Relaxed surfaces of Ba3GeO5 (P4/ncc)

Miller indices refer to the conventional cell with roughly a = 7.4 Å, c = 11.4 Å. A slab's termination, or an adsorbate's site, needn't be the most stable one. Unless it was free, the lattice is the bulk crystal's, which may come from another functional.

A (100) slab (24 Ba, 8 Ge and 40 O atoms), relaxed in r2SCAN:
72
Lattice="7.3398 0 0 0 11.6737 0 0 0 29.5117" pbc="T T F"
Ba 0.419 2.506 7.88
Ba 3.251 8.343 7.88
O 3.385 5.658 8.287
O 0.285 11.495 8.287
O 2.899 1.072 8.392
O 0.771 6.909 8.392
Ge 1.759 0.029 9.227
Ge 1.911 5.865 9.227
O 5.852 2.518 9.27
O 5.157 8.355 9.27
Ba 5.742 5.824 9.358
Ba 5.268 11.661 9.358
O 1.12 4.341 9.66
O 2.55 10.177 9.66
Ba 3.345 2.905 10.415
Ba 0.325 8.742 10.415
O 1.283 1.009 10.627
O 2.387 6.846 10.627
Ba 7.052 2.883 11.596
Ba 3.957 8.72 11.596
O 4.749 4.683 11.77
O 6.261 10.52 11.77
O 4.346 0.965 11.979
O 6.664 6.802 11.979
Ge 5.534 5.794 12.884
Ge 5.475 11.631 12.884
O 1.885 3.244 12.954
Ba 1.841 5.833 13.011
O 1.785 9.081 12.954
Ba 1.828 11.67 13.011
O 6.58 1.063 13.707
O 4.429 6.9 13.707
O 6.365 4.741 14.029
O 4.645 10.578 14.029
Ba 4.145 2.911 14.193
Ba 6.865 8.748 14.193
Ba 0.475 2.926 15.319
Ba 3.195 8.763 15.319
O 2.695 1.096 15.482
O 0.975 6.933 15.482
O 2.91 4.774 15.805
O 0.76 10.611 15.805
Ba 5.511 0.004 16.5
Ba 5.498 5.84 16.5
Ge 1.864 0.043 16.628
O 5.555 2.593 16.558
Ge 1.806 5.88 16.628
O 5.455 8.43 16.558
O 0.676 4.872 17.533
O 2.994 10.709 17.533
O 1.079 1.154 17.742
O 2.591 6.991 17.742
Ba 3.382 2.954 17.915
Ba 0.288 8.79 17.915
O 4.953 4.827 18.885
O 6.057 10.664 18.885
Ba 7.015 2.932 19.097
Ba 3.995 8.768 19.097
O 4.79 1.496 19.852
O 6.22 7.333 19.852
Ba 2.072 0.013 20.154
O 2.182 3.319 20.242
Ba 1.598 5.85 20.154
O 1.487 9.156 20.242
Ge 5.428 5.808 20.285
Ge 5.581 11.645 20.285
O 6.569 4.765 21.119
O 4.441 10.601 21.119
O 7.055 0.179 21.225
O 3.955 6.016 21.225
Ba 4.089 3.331 21.632
Ba 6.921 9.168 21.632

A (100) slab (24 Ba, 8 Ge and 40 O atoms), relaxed in r2SCAN:
72
Lattice="7.3398 0 0 0 11.6737 0 0 0 31.4476" pbc="T T F"
Ba 4.036 2.907 8.275
Ba 6.973 8.744 8.275
O 2.958 0.914 9.234
O 0.712 6.751 9.234
O 3.149 4.952 9.372
O 0.521 10.789 9.372
O 5.351 2.697 10.141
O 5.658 8.534 10.141
Ge 1.8 0.008 10.212
Ge 1.87 5.845 10.212
Ba 5.413 0.039 10.505
Ba 5.597 5.876 10.505
O 0.92 4.727 11.203
O 2.75 10.564 11.203
O 1.007 1.088 11.368
O 2.663 6.925 11.368
Ba 3.021 2.948 11.626
Ba 0.649 8.785 11.626
Ba 6.868 2.915 12.431
Ba 4.141 8.751 12.431
O 4.637 4.733 12.833
O 6.373 10.57 12.833
O 4.465 1.054 12.963
O 6.545 6.891 12.963
Ge 5.521 0 13.92
O 1.826 3.148 13.916
Ba 1.823 5.82 13.857
Ge 5.489 5.837 13.92
O 1.844 8.984 13.916
Ba 1.846 11.656 13.857
O 6.61 1.103 14.745
O 4.399 6.94 14.745
O 6.377 4.784 15.008
O 4.632 10.621 15.008
Ba 4.186 2.912 15.25
Ba 6.824 8.749 15.25
Ba 0.516 2.925 16.197
Ba 3.154 8.761 16.197
O 2.707 1.053 16.439
O 0.962 6.89 16.439
O 2.941 4.734 16.703
O 0.729 10.571 16.703
Ge 1.819 0 17.527
O 5.496 2.689 17.532
Ge 1.851 5.837 17.527
O 5.514 8.526 17.532
Ba 5.493 0.017 17.591
Ba 5.516 5.854 17.591
O 0.795 4.783 18.485
O 2.875 10.62 18.485
O 0.967 1.104 18.614
O 2.703 6.941 18.614
Ba 3.198 2.922 19.017
Ba 0.472 8.759 19.017
Ba 6.691 2.888 19.821
Ba 4.319 8.725 19.821
O 4.677 4.749 20.08
O 6.333 10.586 20.08
O 4.59 1.11 20.244
O 6.42 6.946 20.244
Ba 1.743 5.797 20.943
Ba 1.927 11.634 20.943
Ge 5.47 5.828 21.235
Ge 5.54 11.665 21.235
O 1.681 3.14 21.307
O 1.988 8.977 21.307
O 6.818 0.885 22.076
O 4.191 6.722 22.076
O 6.628 4.923 22.213
O 4.382 10.76 22.213
Ba 0.366 2.929 23.173
Ba 3.303 8.766 23.173

A (101) slab (24 Ba, 8 Ge and 40 O atoms), relaxed in r2SCAN with the first 30 atoms held:
72
Lattice="7.3398 0 0 0 13.7895 0 0 0 28.1552" pbc="T T F"
Ba 6.856 5.716 12.114
Ba 3.186 12.611 12.114
O 0.996 3.518 12.157
O 4.392 10.267 12.39
Ge 1.835 2.011 12.524
Ba 5.505 2.018 12.529
Ba 1.835 8.899 12.52
Ge 5.505 8.906 12.524
O 0.722 0.65 12.659
Ba 3.186 5.201 12.934
O 4.666 7.399 12.891
Ba 6.856 12.096 12.934
O 6.618 9.375 13.809
O 5.505 4.232 13.92
O 2.673 2.334 14.042
O 4.666 13.525 14.114
O 1.835 11.627 14.235
O 0.722 6.484 14.346
Ba 0.484 3.763 15.221
Ba 4.154 10.657 15.221
O 2.673 8.46 15.264
O 6.618 1.419 15.496
Ba 1.835 0.051 15.626
Ge 5.505 0.058 15.631
Ge 1.835 6.953 15.631
Ba 5.505 6.96 15.636
O 2.948 5.591 15.766
Ba 4.154 3.248 16.041
Ba 0.484 10.142 16.041
O 6.343 12.34 15.998
O 1.826 1.664 8.427
O 3.966 4.626 8.453
O 0.279 10.456 8.533
Ba 4.005 0.847 8.848
Ba 0.504 7.773 9.068
O 6.622 5.445 9.246
O 2.718 12.215 9.186
Ba 1.59 3.841 9.33
Ge 5.35 4.189 9.432
O 6.012 2.562 9.499
O 2.742 9.33 9.494
Ge 1.713 10.797 9.482
Ba 5.228 10.843 9.597
Ba 0.449 0.219 9.725
Ba 4.059 7.03 9.83
O 5.505 13.011 10.666
O 1.877 6.704 10.932
O 6.263 8.55 10.954
O 4.726 4.573 11.063
O 1.127 11.085 11.144
O 3.003 1.531 11.291
O 4.337 0.538 16.864
O 6.213 4.774 17.012
O 2.614 11.286 17.093
O 1.077 7.308 17.201
O 5.462 9.154 17.223
O 1.835 2.847 17.489
Ba 3.281 8.829 18.325
Ba 6.89 1.85 18.43
Ba 2.111 5.016 18.558
Ge 5.627 5.061 18.673
O 4.598 6.528 18.661
Ge 1.99 11.669 18.723
O 1.328 13.297 18.656
Ba 5.75 12.017 18.825
O 0.718 10.413 18.909
O 4.621 3.644 18.969
Ba 6.836 8.086 19.087
Ba 3.335 1.222 19.307
O 7.061 5.403 19.622
O 5.514 0.405 19.728
O 3.373 11.232 19.702

A (111) slab (36 Ba, 12 Ge and 60 O atoms), relaxed in r2SCAN:
108
Lattice="10.3801 0 0 5.19 12.7755 0 0 0 31.6708" pbc="T T F"
O 7.644 12.388 8.292
O 9.274 9.902 8.805
O 6.449 9.631 8.87
Ba 5.362 4.282 9.002
Ge 7.768 10.781 8.971
Ba 8.114 7.465 9.123
O 3.109 3.042 9.501
O 4.95 6.412 9.849
Ba 4.359 0.576 9.933
Ba 0.727 0.675 9.965
O 7.717 4.73 10.234
O 10.381 7.267 10.213
Ba 12.818 6.598 10.379
O 6.431 2.153 10.517
O 7.796 11.27 10.72
O 9.21 2.171 11.01
Ge 7.772 3.175 11.073
Ge 2.734 3.279 11.194
Ba 5.38 9.562 11.18
Ba 10.165 9.597 11.23
O 11.823 4.393 11.615
O 7.69 8.113 11.747
Ba 12.953 12.641 11.673
O 2.384 1.647 11.802
O 4.143 3.981 11.981
O 5.08 12.054 12.016
Ba 9.672 5.787 12.168
Ba 5.872 5.906 12.275
O 12.752 10.004 12.336
O 10.36 12.479 12.285
O 3.823 7.528 12.67
O 7.568 3.641 12.789
Ba 7.77 12.072 13.007
O 11.483 7.516 13.265
Ge 12.916 8.539 13.319
Ba 5.25 2.135 13.498
Ba 10.384 2.263 13.513
Ge 7.773 8.539 13.464
O 9.079 9.659 13.828
O 6.321 9.415 13.957
O 7.895 0.638 14.114
Ba 2.615 5.178 14.059
O 7.958 7.007 14.298
O 10.37 4.602 14.621
Ba 11.069 11.174 14.647
Ba 14.889 11.22 14.631
O 5.184 5.141 14.859
O 2.762 2.662 15.001
O 13.202 9.07 14.984
O 1.199 0.213 15.323
Ba 7.767 4.576 15.262
O 3.979 0.061 15.556
Ge 7.774 1.101 15.816
Ba 10.348 7.469 15.783
Ge 2.606 1.132 15.855
Ba 5.222 7.539 15.887
O 6.401 2.172 16.115
O 9.181 2.021 16.347
Ba 7.804 10.433 16.408
O 12.748 5.938 16.687
O 12.808 12.347 16.67
O 10.386 9.867 16.812
Ba 4.501 3.835 17.024
Ba 11.061 3.789 17.04
O 5.2 10.407 17.05
O 7.612 8.001 17.372
O 2.485 1.595 17.557
Ba 12.955 9.83 17.612
O 9.249 5.593 17.714
O 6.491 5.349 17.843
Ba 5.13 0.098 18.173
Ge 7.797 6.47 18.207
Ba 5.186 12.745 18.158
Ge 2.654 6.47 18.352
O 4.087 7.493 18.406
Ba 7.801 2.937 18.664
O 8.002 11.367 18.882
O 11.747 7.48 19
O 2.819 5.004 19.335
O 5.21 2.53 19.386
Ba 9.698 9.102 19.396
Ba 5.899 9.222 19.503
O 10.49 2.955 19.655
O 11.427 11.027 19.69
O 7.996 0.586 19.869
O 7.88 6.896 19.924
Ba 2.617 2.368 19.998
O 14.127 10.616 20.056
Ba 5.406 5.412 20.441
Ba 10.19 5.447 20.491
Ge 12.836 11.73 20.477
Ge 7.798 11.833 20.598
O 1.17 0.063 20.661
O 7.774 3.738 20.951
O 3.949 0.08 21.154
Ba 13.132 8.411 21.292
O 7.853 10.279 21.437
O 5.189 7.742 21.458
Ba 9.653 1.558 21.706
Ba 6.021 1.657 21.738
O 10.621 8.597 21.822
O 12.461 11.967 22.17
Ba 7.457 7.544 22.548
Ge 7.802 4.228 22.7
Ba 10.208 10.726 22.669
O 9.121 5.378 22.801
O 6.296 5.106 22.866
O 7.926 2.621 23.378

A (211) slab (48 Ba, 16 Ge and 80 O atoms), relaxed in r2SCAN with the first 58 atoms held:
144
Lattice="13.7895 0 0 -5.9758 14.433 0 0 0 28.9129" pbc="T T F"
Ba 3.957 0.657 12.084
Ge 10.859 0.653 12.087
Ba 0.984 7.866 12.089
Ge 7.871 7.87 12.087
O -1.299 6.075 12.173
Ba 9.623 4.86 12.295
Ba 6.635 12.077 12.295
O 10.391 2.326 12.391
Ba 2.213 4.155 12.712
Ba -0.775 11.371 12.712
O 3.197 6.667 12.797
Ba 7.67 1.693 13.041
Ba 4.682 8.909 13.041
O 0.709 13.613 12.956
O -0.508 3.522 13.362
Ba 0.26 0.987 13.458
Ba -2.728 8.204 13.458
O 5.206 14.206 13.58
Ge -0.977 5.195 13.666
Ba 5.925 5.191 13.669
O 8.34 7.329 13.698
O -3.642 10.678 13.716
Ge -3.965 12.411 13.666
Ba 2.923 12.415 13.664
O 5.326 2.069 14.22
O -2.457 13.153 14.202
O 2.484 9.625 14.338
O 8.139 3.992 14.377
O -0.385 9.054 14.357
O 5.651 10.938 14.536
O 11.305 5.305 14.575
O 0.385 5.876 14.556
O 2.457 1.777 14.711
O -5.326 12.861 14.693
Ge 3.965 2.519 15.246
Ba 10.867 2.516 15.249
O 3.642 4.252 15.197
O 5.449 7.601 15.215
Ge 0.977 9.736 15.246
Ba 7.864 9.74 15.244
O 8.583 0.724 15.333
Ba 2.728 6.727 15.455
Ba -0.26 13.943 15.455
O 0.508 11.408 15.551
Ba 9.108 6.021 15.872
Ba 6.12 13.238 15.872
O 13.08 1.317 15.956
O -3.197 8.263 16.116
Ba 0.775 3.559 16.201
Ba -2.213 10.776 16.201
O 3.399 12.605 16.522
Ba 7.154 2.854 16.618
Ba 4.166 10.07 16.618
O 1.299 8.856 16.74
Ba -0.984 7.065 16.824
Ge 5.918 7.061 16.826
Ba -3.957 14.273 16.829
Ge 2.93 14.277 16.826
O 2.372 5.37 8.197
O -0.543 12.578 8.324
O 6.062 7.483 8.573
O -0.566 4.931 8.686
O -3.436 12.1 8.861
O 5.687 4.018 9.017
Ge 0.916 5.8 9.042
Ba -0.063 10.064 9.043
O 2.901 11.511 9.044
O 3.412 0.346 9.105
Ba 3.018 2.944 9.078
Ge -2.01 13.094 9.111
Ba 7.602 5.901 9.176
Ba 4.843 13.178 9.226
O 0.437 7.507 9.258
Ba 5.95 9.611 9.449
O 6.867 12.111 9.646
Ba 9.062 2.455 9.671
Ba -2.138 6.763 9.763
Ba -5.076 14.044 9.758
O 10.252 4.411 9.856
Ba 4.051 6.433 9.999
Ba 1.038 13.489 10.284
O 3.497 8.958 10.47
Ge 2.969 10.623 10.55
O 6.362 1.536 10.564
Ge 5.943 3.247 10.556
Ba -0.809 3.354 10.671
O 1.343 5.241 10.697
Ba -3.91 10.499 10.709
O -1.521 12.831 10.836
O -1.67 9.348 10.948
O 12.27 0.525 11.033
O 9.243 7.539 11.003
O 9.465 0.087 11.128
O 1.488 1.944 11.111
O 7.433 3.923 11.256
O 1.359 10.732 11.271
O 4.468 3.532 11.473
O 4.229 11.413 11.523
O 6.43 6.973 11.615
O 7.445 9.583 11.984
O -4.477 12.973 12.071
O 4.477 1.958 16.842
O 6.345 5.348 16.929
O 7.359 7.957 17.298
O 9.561 3.517 17.39
O -4.468 11.399 17.44
O -1.359 4.198 17.642
O 6.357 11.008 17.657
O 10.3 0.41 17.785
O -1.488 12.986 17.802
O 4.547 7.392 17.91
O 1.52 14.406 17.88
O 1.67 5.583 17.965
O 1.521 2.1 18.077
Ba 3.91 4.432 18.204
O -1.343 9.689 18.216
Ba 0.809 11.576 18.242
O 7.428 13.395 18.349
Ge 10.82 4.307 18.363
O 10.292 5.973 18.443
Ge 7.847 11.683 18.357
Ba 12.751 1.441 18.629
Ba 9.738 8.498 18.914
O 3.538 10.52 19.057
Ba 5.076 0.887 19.155
Ba 2.138 8.167 19.15
Ba 4.727 12.475 19.242
O 6.922 2.82 19.267
Ba 7.839 5.32 19.464
Ba 8.946 1.752 19.687
O -0.437 7.424 19.655
Ba 6.188 9.03 19.736
O 2.563 0.152 19.808
Ge 2.01 1.837 19.802
Ba -3.018 11.986 19.835
O 10.888 3.419 19.869
Ba 0.063 4.867 19.87
Ge -0.916 9.131 19.871
O 8.103 10.913 19.896
O 3.436 2.831 20.052
O 0.566 10 20.227
O 7.727 7.448 20.34
O 0.543 2.353 20.589
O -2.372 9.561 20.716
